Relaxed surfaces of Rb2Sb4O11 (C2/m)

Miller indices refer to the conventional cell with roughly a = 19.6 Å, b = 7.6 Å, c = 7.2 Å, beta = 95.2°. A slab's termination, or an adsorbate's site, needn't be the most stable one. Unless it was free, the lattice is the bulk crystal's, which may come from another functional.

A (001) slab with H added as an adsorbate (1 H, 22 O, 4 Rb and 8 Sb atoms, net moment 1 μB), relaxed in r2SCAN with the first 7 atoms held:
35
Lattice="7.6043 0 0 -3.8022 9.8063 0 0 0 23.1123" pbc="T T F"
O 3.79 9.34 5.892
Rb 0.008 5.163 7.037
O -0.006 2.484 7.526
Sb 3.799 8.745 7.593
O -2.206 7.819 8.059
O 2.205 7.809 8.06
Rb 3.807 0.43 8.472
O 2.128 5.259 9.11
O 5.468 5.263 9.107
O -0.005 0.098 9.158
Sb -0.004 2.121 9.304
O -0.002 7.292 9.404
O 1.967 2.415 9.745
O 5.629 2.416 9.743
Sb -1.852 7.042 9.908
Sb 1.848 7.039 9.91
O -0.005 3.936 10.303
O 3.8 7.284 10.346
Sb 1.959 4.126 10.72
Sb 5.636 4.129 10.716
O -1.859 8.801 10.901
O 1.853 8.799 10.901
O -0.004 1.354 11.189
O 3.798 3.95 11.313
Sb 3.797 9.163 11.404
O -1.693 5.915 11.553
O 1.688 5.914 11.557
Rb 3.802 1.048 11.985
O 1.588 3.242 12.536
O 6 3.247 12.534
Sb -0.011 2.287 13.017
Rb 3.809 5.741 13.449
O -0.033 0.423 13.46
O -0.001 2.852 14.891
H 0.045 3.815 14.913

A (001) slab with H added as an adsorbate (1 H, 22 O, 4 Rb and 8 Sb atoms, net moment 1 μB), relaxed in r2SCAN with the first 7 atoms held:
35
Lattice="7.6043 0 0 -3.8022 9.8063 0 0 0 23.1123" pbc="T T F"
O 3.79 9.34 5.892
Rb 0.008 5.163 7.037
O -0.006 2.484 7.526
Sb 3.799 8.745 7.593
O -2.206 7.819 8.059
O 2.205 7.809 8.06
Rb 3.807 0.43 8.472
O 0.026 0.086 9.136
O 2.181 5.288 9.121
O 5.479 5.298 9.23
Sb 0.036 2.088 9.304
O 0.015 7.307 9.414
O 2.024 2.432 9.669
O 5.635 2.382 9.735
Sb -1.847 7.116 9.895
Sb 1.88 7.058 9.931
O 0.012 3.923 10.256
O 3.837 7.232 10.439
Sb 2.002 4.112 10.691
Sb 5.665 4.053 10.742
O -1.835 8.811 10.932
O 1.893 8.796 10.93
O 0.054 1.339 11.2
O 3.841 4.11 11.346
O 1.509 5.894 11.537
Sb 3.812 9.178 11.546
O -1.41 5.946 11.618
H -0.432 5.953 11.749
Rb 3.848 1.066 12.02
O 1.666 3.155 12.402
O 6.037 3.206 12.502
Sb 0.047 2.308 13.119
O -0.123 0.371 13.429
Rb 2.195 5.015 14.354
O 0.305 3.003 14.806

A (001) slab with H added as an adsorbate (1 H, 22 O, 4 Rb and 8 Sb atoms, net moment 1 μB), relaxed in r2SCAN with the first 7 atoms held:
35
Lattice="7.6043 0 0 -3.8022 9.8063 0 0 0 23.1123" pbc="T T F"
O 3.79 9.34 5.892
Rb 0.008 5.163 7.037
O -0.006 2.484 7.526
Sb 3.799 8.745 7.593
O -2.206 7.819 8.059
O 2.205 7.809 8.06
Rb 3.807 0.43 8.472
O 5.447 5.279 9.029
O 2.135 5.226 9.115
O 0.002 0.095 9.175
Sb -0.05 2.107 9.311
O 0.008 7.233 9.363
O 5.571 2.425 9.694
O 1.9 2.353 9.815
Sb -1.84 7.038 9.875
Sb 1.856 7.023 9.906
O -0.048 3.927 10.272
O 3.816 7.251 10.325
Sb 5.58 4.148 10.614
Sb 1.924 4.105 10.729
O -1.831 8.787 10.833
O 1.863 8.761 10.895
O -0.216 1.333 11.252
O 3.785 3.956 11.301
Sb 3.868 9.138 11.398
O -1.713 5.884 11.513
O 1.644 5.896 11.543
Rb 3.744 0.942 12.049
O 1.619 3.241 12.529
O 6.059 3.198 12.455
Sb 0.19 2.099 13.117
O 0.807 0.246 13.236
H 5.956 3.743 13.249
Rb 3.591 5.865 13.468
O -0.376 2.606 14.779

A (001) slab with H added as an adsorbate (1 H, 22 O, 4 Rb and 8 Sb atoms, net moment 1 μB), relaxed in r2SCAN with the first 7 atoms held:
35
Lattice="7.6043 0 0 -3.8022 9.8063 0 0 0 23.1123" pbc="T T F"
O 3.79 9.34 5.892
Rb 0.008 5.163 7.037
O -0.006 2.484 7.526
Sb 3.799 8.745 7.593
O -2.206 7.819 8.059
O 2.205 7.809 8.06
Rb 3.807 0.43 8.472
O 2.141 5.237 9.132
O 5.463 5.254 9.101
O -0.002 0.133 9.166
Sb 0.005 2.178 9.33
O 0.007 7.28 9.331
O 1.934 2.404 9.789
O 5.676 2.394 9.828
Sb -1.82 7.035 9.881
Sb 1.831 7.017 9.898
O -0.007 3.984 10.274
O 3.808 7.282 10.313
Sb 5.641 4.166 10.748
Sb 1.949 4.136 10.785
O -1.872 8.821 10.798
O 1.887 8.812 10.811
Sb 3.814 9.126 11.154
O 3.802 3.976 11.304
O 0.028 1.272 11.385
O -1.663 5.977 11.526
O 1.666 5.961 11.554
Rb 3.964 1.058 12.204
O 1.553 3.297 12.544
O 6.012 3.418 12.547
O 3.871 8.648 13.014
Sb -0.123 2.332 13.163
Rb 3.825 5.862 13.489
H 3.369 9.404 13.503
O 6.453 0.887 13.903

A (001) slab (22 O, 4 Rb and 8 Sb atoms), relaxed in r2SCAN with the first 7 atoms held:
34
Lattice="7.6043 0 0 -3.8022 9.8063 0 0 0 23.1123" pbc="T T F"
O 3.79 9.34 5.892
Rb 0.008 5.163 7.037
O -0.006 2.484 7.526
Sb 3.799 8.745 7.593
O -2.206 7.819 8.059
O 2.205 7.809 8.06
Rb 3.807 0.43 8.472
O 2.13 5.223 9.091
O 5.467 5.226 9.09
O -0.005 0.116 9.188
Sb -0.006 2.129 9.319
O -0.003 7.229 9.314
O 1.924 2.367 9.821
O 5.668 2.369 9.82
Sb -1.833 7.017 9.877
Sb 1.827 7.015 9.878
O -0.005 3.919 10.32
O 3.799 7.238 10.29
Sb 1.967 4.138 10.735
Sb 5.627 4.14 10.734
O -1.875 8.788 10.79
O 1.868 8.788 10.787
O 3.797 3.924 11.299
Sb 3.798 9.029 11.288
O -0.008 1.235 11.421
O -1.675 5.931 11.522
O 1.666 5.93 11.523
Rb 3.799 0.924 12.136
O 1.589 3.341 12.551
O 6.002 3.339 12.551
Sb -0.007 2.407 13.019
O 3.797 8.675 13.081
Rb 3.791 5.994 13.569
O -0.007 1.815 14.72
